Relaxed surfaces of Sc5Se7 (P-1)

Miller indices refer to the conventional cell with roughly a = 6.6 Å, b = 6.6 Å, c = 6.6 Å, alpha = 99.6°, beta = 99.6°, gamma = 99.6°. A slab's termination, or an adsorbate's site, needn't be the most stable one. Unless it was free, the lattice is the bulk crystal's, which may come from another functional.

A (12-1) slab (20 Sc and 28 Se atoms), relaxed in r2SCAN+rVV10:
48
Lattice="8.5473 0 0 1.7128 12.0042 0 0 0 23.0635" pbc="T T F"
Se 5.09 1.848 7.012
Se 1.662 3.405 7.123
Se 0.123 0.111 7.441
Se 6.801 5.118 7.395
Se 3.43 6.749 7.422
Se 8.495 8.375 7.427
Se 5.149 10.283 7.494
Sc 5.948 7.807 7.634
Sc 2.671 0.809 7.656
Sc 7.624 2.464 7.651
Sc 4.201 4.193 7.668
Sc 0.863 5.94 7.673
Sc 8.571 8.55 10.097
Sc 5.179 10.303 10.141
Sc 10.254 11.978 10.089
Se 2.584 0.829 10.225
Se 7.678 2.522 10.203
Se 4.264 4.238 10.223
Sc 6.839 5.052 10.192
Se 9.392 5.956 10.242
Sc 3.381 6.785 10.196
Se 5.976 7.671 10.242
Se 2.574 9.386 10.195
Se 7.734 11.087 10.213
Se 5.174 1.67 12.821
Se 1.758 3.385 12.821
Se 6.886 5.103 12.841
Se 8.567 8.512 12.839
Sc 7.77 2.556 12.868
Sc 4.312 4.289 12.871
Se 3.473 6.819 12.86
Se 5.129 10.259 12.851
Sc 7.684 11.043 12.922
Se 1.742 11.959 12.868
Sc 2.58 0.791 12.967
Sc 2.61 9.368 12.975
Sc 5.202 1.534 15.429
Sc 1.74 3.401 15.39
Sc 6.95 5.148 15.396
Sc 3.527 6.877 15.412
Sc 8.479 8.532 15.407
Se 2.656 0.966 15.637
Se 7.721 2.592 15.642
Se 2.481 9.23 15.623
Se 7.714 11.062 15.57
Se 4.349 4.224 15.668
Se 0.941 5.936 15.941
Se 6.061 7.493 16.051

A (1-10) slab (15 Sc and 21 Se atoms), relaxed in r2SCAN+rVV10:
36
Lattice="6.6086 0 0 2.144 8.2495 0 0 0 29.3928" pbc="T T F"
Se 6.599 5.532 7.468
Se 3.321 3.639 8.171
Sc 7.484 7.66 8.588
Se 6.548 1.715 8.854
Sc 4.498 5.771 9.082
Se 3.127 0.082 9.546
Sc 1.108 4.132 9.479
Sc 4.343 2.41 10.279
Se 2.218 6.447 10.39
Sc 1.044 0.596 11.138
Se 5.55 4.663 11.092
Se 2.138 2.978 11.781
Se 5.434 1.199 12.518
Sc 6.543 3.574 13.324
Se 4.313 7.708 13.25
Sc 3.255 1.791 14.034
Se 7.624 5.921 13.964
Sc 6.568 0.023 14.696
Se 4.336 4.147 14.696
Se 1.048 2.374 15.428
Sc 5.416 6.504 15.359
Se 4.358 0.587 16.142
Sc 2.129 4.721 16.068
Se 3.238 7.096 16.875
Se 6.534 5.317 17.612
Se 3.122 3.631 18.3
Sc 7.628 7.699 18.254
Se 6.454 1.847 19.003
Sc 4.329 5.885 19.113
Se 5.545 8.213 19.847
Sc 7.564 4.163 19.914
Sc 4.173 2.524 20.311
Se 2.124 6.579 20.538
Sc 1.188 0.634 20.805
Se 5.351 4.656 21.222
Se 2.073 2.762 21.925

A (-111) slab (15 Sc and 21 Se atoms), relaxed in r2SCAN+rVV10 with the first 12 atoms held:
36
Lattice="8.5235 0 0 2.5935 8.1443 0 0 0 26.257" pbc="T T F"
Se 8.502 7.163 11.432
Sc 5.974 8.012 11.739
Se 0.825 0.636 11.978
Sc 6.794 1.404 12.217
Se 4.265 2.253 12.525
Se 7.648 3.858 13.113
Sc 5.055 4.651 13.446
Se 2.544 5.486 13.7
Sc 8.512 6.277 13.969
Se 5.956 7.069 14.238
Sc 3.445 7.904 14.493
Se 6.782 0.553 14.825
Se 4.006 4.244 7.471
Se 7.741 5.622 7.947
Se 2.917 7.7 7.897
Sc 1.793 5.44 8.183
Sc 5.241 6.407 8.349
Se 3.379 0.74 9.146
Sc 0.829 1.481 9.593
Se 6.83 2.334 9.68
Sc 4.25 3.109 9.908
Se 1.694 3.944 10.311
Sc 7.692 4.762 10.517
Se 5.096 5.56 10.835
Se 1.673 2.184 15.364
Sc 7.659 3.017 15.701
Se 5.122 3.822 15.958
Sc 2.553 4.602 16.293
Se 8.529 5.378 16.571
Se 3.334 7.04 17.151
Sc 9.298 7.809 17.229
Sc 1.71 1.301 17.779
Se 4.182 0.219 17.948
Sc 4.992 2.59 18.174
Se 7.595 2.006 18.307
Se 2.682 3.535 18.806

A (11-1) slab (30 Sc and 42 Se atoms), relaxed in r2SCAN+rVV10:
72
Lattice="8.5843 0 0 -3.4678 16.311 0 0 0 26.7445" pbc="T T F"
Se 1.914 13.716 7.432
Se 7.868 0.183 8.022
Se 1.804 8.091 7.96
Se 2.007 3.041 8.231
Se 4.582 11.095 8.172
Sc 4.197 13.828 8.415
Sc 2.066 5.608 8.652
Se 4.602 5.784 8.748
Se -1.659 13.974 8.847
Sc 1.633 0.415 9.002
Sc 4.189 8.645 8.964
Sc -1.842 11.394 9.545
Se 4.309 0.467 9.626
Sc 4.268 3.14 9.591
Se -1.747 8.566 9.622
Sc 0.908 13.971 9.722
Se 6.847 3.247 10.235
Sc 6.765 5.892 10.233
Se 0.743 11.311 10.191
Sc 0.876 8.658 10.44
Sc 6.948 0.538 10.457
Se 0.775 5.945 10.838
Se 3.387 14.167 10.85
Se 0.86 0.647 11.436
Se 3.389 8.797 11.382
Se 3.422 3.387 11.989
Se 5.953 11.558 11.99
Sc 3.418 0.665 12.243
Sc 5.942 8.86 12.241
Se 0.028 14.312 12.391
Se 5.954 6.187 12.635
Sc 5.99 3.503 12.838
Sc -0.049 11.696 12.761
Se -0.035 8.944 13.032
Se 6.016 0.79 13.058
Sc -0.029 6.256 13.372
Sc 2.53 14.412 13.372
Se -0.022 3.569 13.713
Se 2.511 11.723 13.686
Sc 2.538 9.009 13.907
Sc -0.008 0.817 13.983
Se 2.573 6.325 14.109
Se 5.032 14.512 14.354
Sc 2.585 3.653 14.503
Sc 5.109 11.848 14.501
Se 2.574 0.954 14.755
Se 5.105 9.125 14.756
Se -0.917 11.866 15.308
Se 5.138 3.716 15.363
Se -0.832 6.568 15.907
Se 1.672 14.657 15.895
Sc 7.652 3.855 16.305
Sc 1.579 11.975 16.288
Sc 1.762 6.62 16.512
Se 1.68 9.266 16.509
Se 7.784 1.202 16.553
Sc 4.151 14.853 17.023
Se 1.69 3.946 17.123
Se 4.218 12.046 17.119
Sc 1.785 1.118 17.2
Sc 4.259 9.372 17.153
Sc -1.69 12.097 17.742
Sc 4.338 3.867 17.78
Se -1.866 14.85 17.898
Se 3.925 6.729 17.996
Sc 6.461 6.905 18.093
Sc 0.863 14.996 18.329
Se 6.521 9.472 18.513
Se 3.946 1.418 18.573
Se 0.659 12.329 18.723
Se 6.723 4.422 18.784
Se 3.145 15.108 19.313

A (011) slab (15 Sc and 21 Se atoms), relaxed in r2SCAN+rVV10:
36
Lattice="6.6196 0 0 -0.0492 10.0744 0 0 0 27.8614" pbc="T T F"
Se 5.728 0.877 7.442
Sc 1.08 9.569 8.33
Se 3.141 8.035 8.448
Sc 0.097 2.784 8.939
Se 2.318 1.567 9.284
Se 0.896 5.072 9.697
Sc 4.366 10.052 9.704
Se 6.551 8.615 10.403
Sc 2.219 7.117 10.81
Se 5.481 2.118 11.058
Se 4.353 5.763 11.573
Sc 1.127 0.734 11.704
Sc 6.568 4.344 12.099
Se 3.251 9.308 12.052
Se 2.159 2.924 12.759
Sc 5.401 7.95 12.794
Se 1.049 6.501 13.296
Se 6.584 0.02 13.931
Sc 3.25 5.057 13.931
Se 5.45 3.613 14.565
Sc 1.098 2.164 15.068
Se 4.341 7.191 15.102
Se 3.249 0.806 15.809
Sc 6.551 5.771 15.762
Sc 5.373 9.381 16.157
Se 2.147 4.351 16.288
Se 1.019 7.996 16.803
Sc 4.281 2.998 17.051
Se 6.569 1.499 17.458
Sc 2.134 0.063 18.157
Se 5.604 5.042 18.164
Se 4.182 8.547 18.577
Sc 6.403 7.331 18.922
Se 3.359 2.08 19.413
Sc 5.42 0.546 19.532
Se 0.771 9.238 20.419

A (101) slab (15 Sc and 21 Se atoms), relaxed in r2SCAN+rVV10:
36
Lattice="6.6271 0 0 0.0894 10.0956 0 0 0 26.6968" pbc="T T F"
Se 5.966 9.318 7.452
Se 4.577 2.88 8.017
Se 3.489 6.575 8.373
Sc 1.369 8.071 8.423
Sc 6.597 1.407 8.755
Se 2.388 0.122 9.079
Sc 5.403 4.957 9.308
Sc 4.595 8.589 9.691
Se 1.1 3.603 9.765
Sc 3.333 2.238 10.336
Se 0.081 7.099 10.383
Se 5.557 0.718 11.022
Se 4.452 4.338 11.616
Se 3.46 7.955 12.136
Sc 0.104 2.904 12.254
Se 2.265 1.451 12.712
Sc 5.635 6.529 12.763
Sc 4.44 0.005 13.348
Se 1.171 5.053 13.348
Sc 3.335 3.577 13.933
Se 0.077 8.654 13.985
Sc 2.238 7.201 14.442
Se 5.51 2.15 14.561
Se 4.518 5.767 15.081
Se 3.412 9.388 15.675
Se 2.261 3.006 16.314
Sc 5.637 7.868 16.361
Se 1.242 6.503 16.932
Sc 4.374 1.516 17.006
Sc 3.566 5.148 17.389
Se 6.581 9.984 17.618
Sc 2.372 8.699 17.942
Sc 0.973 2.035 18.274
Se 5.481 3.53 18.324
Se 4.392 7.226 18.68
Se 3.003 0.788 19.245

A (11-1) slab (15 Sc and 21 Se atoms), relaxed in r2SCAN+rVV10 with the first 12 atoms held:
36
Lattice="8.5473 0 0 -2.5694 8.1908 0 0 0 26.1798" pbc="T T F"
Se 7.708 0.623 11.398
Se 4.303 2.258 11.963
Sc 6.881 3 12.269
Se 0.858 3.889 12.509
Sc 3.399 4.625 12.808
Se 5.997 5.479 13.086
Sc 0.017 6.291 13.372
Se 2.585 7.103 13.659
Sc 5.182 7.957 13.936
Se 1.745 0.502 14.236
Sc 4.269 1.392 14.475
Se 6.847 2.133 14.782
Se 0.905 5.889 7.494
Se 6.08 7.438 8.032
Se 5.147 1.076 8.185
Sc 0.13 8.056 8.437
Sc 7.659 1.426 8.947
Se 1.702 2.425 8.86
Sc 4.209 3.054 9.51
Se 6.827 3.945 9.684
Sc 0.92 4.842 9.771
Se 3.485 5.516 10.265
Sc 5.982 6.436 10.443
Se 0.01 7.17 10.884
Se 3.442 3.781 15.356
Se -0.02 5.421 15.93
Sc 2.604 6.163 16.289
Se 5.156 7.011 16.546
Sc -0.869 7.85 16.62
Se 4.291 0.421 17.143
Sc 6.86 1.256 17.199
Sc 3.55 2.967 17.763
Se 0.956 1.713 18.06
Sc 0.053 4.082 18.103
Se 6.093 3.425 18.537
Se 2.353 5.096 18.783
